Relaxed structures: R-3m RbHoSe2(10-14) on R-3c Al2O3(0001)

2 cells of RbHoSe2(10-14) on 4 of Al2O3(0001), with [1-210] along [10-10]; the film is strained by +2.6% and −1.5% in the plane and −0.2% along its normal. The learned potential PET-MAD placed the film on the substrate, for up to three pairs of terminations. DFT then relaxed up to 6 Å on each side of the interface, with the rest of the substrate held and the rest of the film rigid, and the same atoms of each slab alone.

The interface (64 Al, 12 Ho, 96 O, 12 Rb and 24 Se atoms), relaxed in r2SCAN+rVV10:
208
Lattice="0 8.2256 0 -9.4981 0 0 0 0 48" pbc="T T F"
Al -4.748 2.742 7.092
Al 0.001 2.742 7.092
Al -7.123 6.855 7.092
Al -2.374 6.855 7.092
O -6.249 0.062 7.285
O -1.5 0.062 7.285
O -8.694 1.268 7.285
O -3.945 1.268 7.285
O -6.427 2.781 7.284
O -1.678 2.781 7.284
O -8.623 4.175 7.285
O -3.874 4.175 7.285
O -6.32 5.381 7.285
O -1.571 5.381 7.285
O -8.802 6.894 7.284
O -4.053 6.894 7.284
Al -7.123 1.37 8.167
Al -2.374 1.37 8.167
Al -4.749 5.483 8.167
Al 0 5.483 8.167
Al -4.749 0 8.431
Al 0 0 8.431
Al -7.123 4.112 8.431
Al -2.374 4.112 8.431
O -7.861 0.089 9.431
O -3.112 0.089 9.431
O -5.646 1.371 9.432
O -0.896 1.371 9.432
O -7.864 2.649 9.431
O -3.115 2.649 9.431
O -5.486 4.202 9.431
O -0.737 4.202 9.431
O -8.02 5.484 9.432
O -3.271 5.484 9.432
O -5.489 6.762 9.431
O -0.74 6.762 9.431
Al -4.749 2.741 10.306
Al 0 2.741 10.306
Al -7.123 6.854 10.306
Al -2.375 6.854 10.306
Al -7.124 1.371 10.763
Al -2.375 1.371 10.763
Al -4.749 5.484 10.763
Al 0 5.484 10.763
O -8.771 1.482 11.608
O -4.022 1.482 11.608
O -6.203 2.742 11.608
O -1.454 2.742 11.608
O -8.771 4.001 11.608
O -4.022 4.001 11.608
O -6.396 5.595 11.608
O -1.647 5.595 11.608
O -8.578 6.855 11.608
O -3.829 6.855 11.608
O -6.396 8.114 11.608
O -1.647 8.114 11.608
Al -4.749 0 12.447
Al 0 0 12.447
Al -7.124 4.113 12.447
Al -2.375 4.113 12.447
Al -4.749 2.742 12.929
Al 0 2.742 12.929
Al -7.124 6.855 12.929
Al -2.375 6.855 12.929
O -8.044 0 13.767
O -3.295 0 13.767
O -5.476 1.26 13.767
O -0.727 1.26 13.767
O -7.851 2.853 13.767
O -3.102 2.853 13.767
O -5.669 4.113 13.767
O -0.92 4.113 13.767
O -7.851 5.372 13.767
O -3.102 5.372 13.767
O -5.476 6.966 13.767
O -0.727 6.966 13.767
Al -7.124 1.371 14.605
Al -2.375 1.371 14.605
Al -4.749 5.484 14.605
Al 0 5.484 14.605
Al -4.749 0 15.088
Al 0 0 15.088
Al -7.124 4.113 15.088
Al -2.375 4.113 15.088
O -6.396 0.111 15.926
O -1.647 0.111 15.926
O -8.578 1.371 15.926
O -3.829 1.371 15.926
O -6.396 2.631 15.926
O -1.647 2.631 15.926
O -8.771 4.224 15.926
O -4.022 4.224 15.926
O -6.203 5.484 15.926
O -1.454 5.484 15.926
O -8.771 6.743 15.926
O -4.022 6.743 15.926
Al -4.749 2.742 16.764
Al 0 2.742 16.764
Al -7.124 6.855 16.764
Al -2.375 6.855 16.764
Al -7.124 1.371 17.247
Al -2.375 1.371 17.247
Al -4.749 5.484 17.247
Al 0 5.484 17.247
O -5.476 1.482 18.085
O -0.727 1.482 18.085
O -8.044 2.742 18.085
O -3.295 2.742 18.085
O -5.476 4.001 18.085
O -0.727 4.001 18.085
O -7.851 5.595 18.085
O -3.102 5.595 18.085
O -5.669 6.855 18.085
O -0.92 6.855 18.085
O -7.851 8.114 18.085
O -3.102 8.114 18.085
Al -0.008 0.019 18.924
Al -7.142 4.092 18.937
Al -2.375 4.117 18.933
Al -4.724 -0.001 18.968
Al -7.114 6.857 19.272
Al -4.752 2.747 19.435
Al -0.019 2.738 19.412
Al -2.366 6.848 19.418
O -1.473 0.032 20.221
O -8.762 1.276 20.241
O -1.681 2.824 20.247
O -8.591 4.105 20.227
O -1.66 5.355 20.23
O -4.016 1.245 20.302
O -6.413 2.845 20.27
O -3.866 4.131 20.31
O -6.41 5.473 20.315
O -8.661 6.932 20.262
O -3.973 6.955 20.328
O -6.267 8.174 20.309
Al -0.025 5.431 21.228
Al -7.156 1.4 21.304
Al -2.363 1.384 21.253
Al -4.732 5.48 21.352
Al -0.016 0.041 21.505
Al -2.391 4.087 21.543
Al -7.174 4.07 21.559
Al -4.713 8.222 21.628
Al -7.136 6.839 21.818
O -0.724 6.802 22.168
O -7.928 0.07 22.35
O -0.811 4.189 22.347
O -5.629 1.333 22.419
O -0.9 1.312 22.401
O -5.587 4.2 22.408
O -8.012 5.439 22.351
O -5.491 6.805 22.375
O -7.909 2.698 22.488
O -3.12 2.668 22.461
O -3.156 0.072 22.635
O -3.201 5.377 22.611
Al -4.803 2.764 22.916
Al -2.241 6.809 22.893
Al -0.103 2.752 22.969
Rb -7.409 0.704 24.905
Ho -2.808 0.836 24.949
Rb -7.423 4.981 24.948
Se -1.066 6.92 25.091
Se -0.757 2.833 25.282
Ho -2.901 4.888 25.293
Se -4.826 2.809 25.363
Se -4.734 6.972 25.472
Se -2.804 0.83 27.988
Se -2.81 4.853 28.083
Rb -0.024 6.967 28.236
Ho -4.748 6.98 28.261
Rb -9.479 2.833 28.372
Ho -4.787 2.81 28.35
Se -6.76 0.78 28.472
Se -6.744 4.895 28.471
Se -4.711 2.83 31.143
Se -4.711 6.943 31.143
Ho -6.717 0.784 31.348
Ho -6.717 4.897 31.348
Rb -1.97 0.789 31.351
Rb -1.97 4.901 31.351
Se -8.725 2.857 31.556
Se -8.725 6.97 31.556
Se -6.646 0.774 34.224
Se -6.646 4.886 34.224
Ho -8.652 2.841 34.429
Rb -3.904 2.845 34.432
Ho -8.652 6.953 34.429
Rb -3.904 6.958 34.432
Se -1.161 0.801 34.637
Se -1.161 4.914 34.637
Se -8.614 2.849 37.356
Se -8.614 6.962 37.356
Rb -5.909 0.792 37.565
Ho -1.083 0.792 37.552
Se -3.123 2.851 37.627
Rb -5.909 4.905 37.565
Ho -1.083 4.905 37.552
Se -3.123 6.964 37.627
Se -1.188 0.795 40.44
Ho -3.219 2.852 40.386
Se -1.188 4.908 40.44
Ho -3.219 6.964 40.386
Se -5.072 0.795 40.854
Rb -7.901 2.85 40.87
Se -5.072 4.908 40.854
Rb -7.901 6.963 40.87

The strained slab of R-3m RbHoSe2(10-14) alone (12 Ho, 12 Rb and 24 Se atoms), relaxed in r2SCAN+rVV10:
48
Lattice="0 8.2256 0 -9.4981 0 0 0 0 30.24" pbc="T T F"
Rb -7.502 0.773 7.168
Se -0.864 2.828 7.202
Rb -7.502 4.879 7.167
Se -0.864 6.941 7.202
Se -4.71 2.828 7.616
Se -4.711 6.94 7.616
Ho -2.701 0.771 7.685
Ho -2.7 4.885 7.685
Se -2.799 0.771 10.412
Se -2.799 4.884 10.412
Rb -9.492 2.826 10.477
Ho -4.818 2.828 10.492
Rb -9.492 6.943 10.477
Ho -4.82 6.94 10.491
Se -6.773 0.773 10.678
Se -6.773 4.885 10.678
Se -4.734 2.823 13.378
Se -4.734 6.936 13.378
Ho -6.74 0.777 13.583
Rb -1.993 0.782 13.585
Ho -6.74 4.89 13.583
Rb -1.993 4.895 13.585
Se -8.748 2.85 13.791
Se -8.748 6.963 13.791
Se -6.669 0.767 16.459
Se -6.669 4.88 16.459
Ho -8.675 2.834 16.664
Rb -3.927 2.838 16.667
Ho -8.675 6.947 16.664
Rb -3.927 6.951 16.667
Se -1.184 0.794 16.872
Se -1.184 4.907 16.872
Se -8.637 2.842 19.59
Se -8.637 6.955 19.59
Rb -5.932 0.786 19.8
Ho -1.107 0.785 19.786
Rb -5.932 4.898 19.8
Ho -1.107 4.898 19.786
Se -3.146 2.844 19.862
Se -3.146 6.957 19.862
Ho -3.242 2.845 22.621
Ho -3.242 6.958 22.621
Se -1.211 0.788 22.675
Se -1.211 4.901 22.675
Se -5.096 0.789 23.089
Rb -7.924 2.843 23.104
Se -5.096 4.901 23.089
Rb -7.924 6.956 23.104
